Relaxed point defects in Cu2O (Pn-3m)

Each is one defect in a periodic cell, named by the atoms that it adds and removes. Nearby atoms may have rearranged, and its site needn't be the most stable one. Unless it was free, the lattice is the bulk crystal's, which may come from another functional.

Sb in place of one O atom (Cu36O17Sb, charge -1), loosely relaxed in r2SCAN:
54
Lattice="0 -4.2457 -8.4914 -8.4914 0 4.2457 -4.2457 8.4914 0" pbc="T T T"
O -3.239 1.002 -7.52
O -2.999 -2.974 -7.135
Cu -4.316 2.076 -6.436
Cu -0.635 -2.207 -6.341
Cu -4.258 -1.967 -6.265
Cu -2.25 0.046 -6.307
Cu -6.351 4.207 -6.199
O -9.503 3.044 -5.394
O -5.41 -0.9 -5.347
O -5.331 3.035 -5.216
O -1.286 -0.899 -5.078
Cu -6.742 -2.256 -4.939
Cu -10.627 1.954 -4.413
Cu -8.555 -0.23 -4.28
Cu -4.303 4.324 -4.327
Cu -4.314 0.028 -4.202
Cu -6.423 1.951 -4.223
Cu -8.574 4.116 -4.206
Cu -2.306 -2.044 -4.086
Cu -2.056 2.009 -4.147
Cu -12.291 4.249 -4.068
O -7.446 0.817 -3.201
O -3.181 0.989 -3.11
O -7.611 5.293 -3.146
Sb -6.816 -2.739 -2.542
Cu -10.652 3.353 -2.359
Cu -4.257 2.117 -2.162
Cu -6.452 4.251 -2.211
Cu -8.377 1.924 -2.078
Cu -4.182 6.514 -2.134
Cu -4.097 -1.963 -1.955
Cu -2.035 0.04 -2.018
Cu -6.206 0.108 -1.996
O -5.356 3.207 -1.189
O -9.388 2.955 -0.951
O -5.077 7.624 -0.964
O -5.023 -0.773 -0.837
Cu -6.349 2.14 -0.067
Cu -8.406 4.209 -0.065
Cu -4.298 4.247 -0.124
Cu -6.218 6.517 -0.065
Cu -2.149 2.236 0.028
Cu -8.514 0.051 0.094
Cu -10.452 6.594 0.106
Cu -4.006 0.233 0.254
O -7.353 5.398 0.841
O -11.719 5.478 0.926
O -7.355 1.106 1.073
Cu -8.616 2.127 1.987
Cu -10.747 4.337 1.981
Cu -6.357 4.369 1.98
Cu -8.394 6.365 1.994
Cu -6.323 -0.041 2.107
O -9.727 3.206 3.003

Sb in place of one O atom (Cu36O17Sb, charge +1), loosely relaxed in r2SCAN:
54
Lattice="0 -4.2457 -8.4914 -8.4914 0 4.2457 -4.2457 8.4914 0" pbc="T T T"
O -3.168 1.139 -7.459
Cu -4.051 -1.911 -6.463
Cu -2.099 -0.047 -6.504
Cu -4.312 2.033 -6.311
Cu -6.361 4.147 -6.235
O -5.146 -0.743 -5.589
Cu -6.552 -2.128 -5.51
O -1.072 -1.243 -5.532
O -9.481 3.255 -5.299
O -5.442 2.959 -5.17
Cu -8.105 -3.871 -4.307
Cu -2.102 -2.162 -4.31
Cu -8.484 -0.085 -4.29
Cu -4.157 0.064 -4.269
Cu -2.194 2.041 -4.189
Cu -10.574 2.213 -4.24
Cu -4.398 4.136 -4.176
Cu -8.509 4.348 -4.161
Cu -6.479 1.939 -4.074
Sb -6.427 -2.422 -3.118
O -7.361 5.36 -3.11
O -7.522 0.875 -3.02
O -3.164 0.978 -3.017
Cu -8.645 1.998 -2.078
Cu -6.382 4.223 -2.05
Cu -8.64 -2.766 -1.998
Cu -4.269 2.059 -2.009
Cu -11.246 3.977 -1.961
Cu -4.252 6.438 -2.002
Cu -6.334 0.01 -1.872
Cu -2.037 0.003 -1.919
Cu -8.237 6.466 -1.88
O -9.75 3.114 -1.12
O -5.356 3.138 -0.971
O -5.156 -0.988 -0.788
O -5.114 7.575 -0.819
Cu -8.61 -0.152 -0.154
Cu -8.668 4.22 -0.102
Cu -6.465 2.041 0.021
Cu -2 2.171 -0.026
Cu -4.252 4.299 -0.024
Cu -6.345 6.473 0.025
Cu -10.608 6.4 0.141
Cu -4.058 0.051 0.222
O -7.569 5.349 0.875
O -7.575 0.894 0.95
O -11.86 5.342 1.041
O -2.942 1.14 1.182
Cu -8.71 2.025 1.924
Cu -6.351 4.436 1.894
Cu -6.433 -0.138 2.032
Cu -10.742 4.304 2.068
Cu -8.498 6.41 2.073
O -9.585 3.243 3.02

Sb in place of one O atom (Cu36O17Sb, charge +3), loosely relaxed in r2SCAN:
54
Lattice="0 -4.2457 -8.4914 -8.4914 0 4.2457 -4.2457 8.4914 0" pbc="T T T"
Cu -4.154 4.246 -8.048
O -3.142 1.084 -7.4
Cu -3.884 -1.907 -6.558
Cu -2.055 -0.043 -6.406
Cu -4.241 2.097 -6.309
Cu -6.318 4.144 -6.308
O -4.995 -0.755 -5.653
O -1.045 -1.234 -5.41
O -9.574 3.21 -5.304
O -5.395 3.018 -5.194
Cu -2.167 -2.136 -4.254
Cu -4.132 0.058 -4.262
Cu -8.48 -0.038 -4.154
Cu -2.165 2.074 -4.159
Cu -10.621 2.212 -4.172
Cu -4.347 4.129 -4.165
Cu -8.609 4.357 -4.226
Cu -6.439 2.021 -4.088
Sb -6.613 -2.288 -3.475
O -7.508 5.371 -3.143
O -7.494 1.005 -2.998
O -3.192 1.035 -3.018
Cu -6.476 4.276 -2.072
Cu -2.062 0.021 -1.976
Cu -8.595 2.123 -2.039
Cu -4.304 2.128 -2.03
Cu -11.06 4.119 -1.995
Cu -8.535 6.384 -1.986
Cu -4.285 6.384 -2.027
Cu -8.578 -2.695 -1.925
Cu -6.39 -0.023 -1.931
O -9.707 3.188 -1.036
O -5.38 3.227 -1.023
O -5.152 7.557 -0.905
O -5.332 -1.085 -0.842
Cu -8.584 -0.155 -0.023
Cu -6.459 2.103 -0.044
Cu -1.945 2.089 -0.012
Cu -8.593 4.256 -0.029
Cu -4.226 4.308 -0.036
Cu -6.359 6.469 -0.016
Cu -4.096 -0.089 0.077
Cu -10.728 6.281 0.084
O -7.509 0.966 0.992
O -7.511 5.385 0.951
O -2.986 1.01 1.052
O -11.821 5.234 1.138
Cu -6.22 4.494 1.901
Cu -6.535 -0.228 2.048
Cu -8.654 2.022 2.019
Cu -8.518 6.402 2.114
Cu -10.674 4.247 2.189
Cu -6.282 2.085 2.533
O -9.481 3.226 3.144

Sb in place of one O atom (Cu36O17Sb, atomic moments summing to 0.9 μB), loosely relaxed in r2SCAN:
54
Lattice="0 -4.2457 -8.4914 -8.4914 0 4.2457 -4.2457 8.4914 0" pbc="T T T"
O -3.283 0.923 -7.504
O -2.966 -2.945 -7.203
Cu -2.135 -0.045 -6.416
Cu -4.417 1.952 -6.424
Cu -4.288 -2.036 -6.284
Cu -6.24 4.308 -6.251
O -0.957 -1.047 -5.412
O -5.539 -1.087 -5.334
O -9.507 3.144 -5.235
O -5.307 3.082 -5.242
Cu -7.046 -2.046 -4.55
Cu -8.638 -0.023 -4.415
Cu -10.704 1.982 -4.388
Cu -2.038 -2.053 -4.312
Cu -4.414 -0.08 -4.252
Cu -4.286 4.314 -4.281
Cu -6.414 2.013 -4.241
Cu -2.029 1.854 -4.115
Cu -8.556 4.326 -4.13
Cu -12.348 4.231 -3.814
O -7.457 0.855 -3.267
O -3.26 0.889 -3.161
O -7.385 5.467 -3.202
Cu -8.69 -2.001 -2.686
Sb -10.686 5.431 -2.374
Cu -4.312 2.058 -2.191
Cu -10.748 3.032 -2.167
Cu -6.397 4.288 -2.215
Cu -6.255 0.059 -2.054
Cu -4.247 6.607 -2.059
Cu -3.953 -1.86 -1.97
Cu -2.067 0.06 -1.999
Cu -8.342 1.887 -2.031
O -5.418 3.129 -1.185
O -5.053 -0.771 -0.863
O -5.11 7.722 -0.862
O -9.316 2.855 -0.818
Cu -2.144 2.262 -0.056
Cu -4.359 4.174 -0.114
Cu -8.422 -0.012 -0.009
Cu -6.386 2.075 -0.009
Cu -8.389 4.199 0.022
Cu -6.265 6.574 0.002
Cu -10.541 6.677 0.113
Cu -4.016 0.268 0.2
O -7.399 5.455 0.939
O -11.821 5.584 0.948
O -7.408 1.054 1.149
Cu -8.601 2.179 2.007
Cu -6.432 4.308 2.03
Cu -10.802 4.449 1.96
Cu -8.455 6.428 2.097
Cu -6.32 0.023 2.23
O -9.77 3.286 2.92

Sb in place of one O atom (Cu36O17Sb, charge +2, atomic moments summing to 0.9 μB), loosely relaxed in r2SCAN:
54
Lattice="0 -4.2457 -8.4914 -8.4914 0 4.2457 -4.2457 8.4914 0" pbc="T T T"
O -3.146 1.088 -7.413
Cu -3.906 -1.915 -6.549
Cu -2.056 -0.042 -6.423
Cu -4.246 2.101 -6.322
Cu -6.316 4.143 -6.308
O -4.986 -0.74 -5.648
O -1.052 -1.226 -5.415
O -9.551 3.194 -5.309
O -5.402 3.007 -5.192
Cu -2.157 -2.154 -4.265
Cu -4.123 0.072 -4.26
Cu -8.461 -0.059 -4.174
Cu -2.171 2.077 -4.152
Cu -10.605 2.186 -4.199
Cu -4.361 4.13 -4.162
Cu -8.625 4.353 -4.21
Cu -6.46 2.018 -4.091
Cu -12.637 4.277 -3.834
Sb -6.624 -2.327 -3.428
O -7.496 5.358 -3.15
O -7.503 0.994 -3.001
O -3.19 1.039 -3.005
Cu -6.475 4.262 -2.076
Cu -2.057 0.017 -1.972
Cu -8.615 2.1 -2.04
Cu -4.306 2.128 -2.018
Cu -11.097 4.109 -1.967
Cu -8.487 6.399 -1.983
Cu -4.276 6.396 -2.027
Cu -8.584 -2.698 -1.906
Cu -6.372 0.011 -1.913
O -9.721 3.179 -1.048
O -5.389 3.222 -1.012
O -5.16 7.547 -0.895
O -5.293 -1.06 -0.839
Cu -8.58 -0.144 -0.042
Cu -6.458 2.093 -0.024
Cu -1.95 2.108 -0.023
Cu -8.602 4.242 -0.042
Cu -4.235 4.306 -0.034
Cu -6.375 6.46 -0.022
Cu -4.106 -0.048 0.106
Cu -10.695 6.314 0.094
O -7.512 5.359 0.941
O -7.512 0.953 0.998
O -2.969 1.031 1.063
O -11.824 5.259 1.112
Cu -6.226 4.479 1.906
Cu -6.502 -0.237 2.029
Cu -8.66 2.04 1.991
Cu -8.498 6.39 2.102
Cu -10.686 4.263 2.162
Cu -6.302 2.073 2.607
O -9.497 3.24 3.121
